Relaxed crystal structures

As (I213), relaxed in r2SCAN+rVV10:
{"group": "I2_13", "cell": {"a": 5.728}, "sites": [["As", "8a", 0.0362, 0.0362, 0.0362]]}
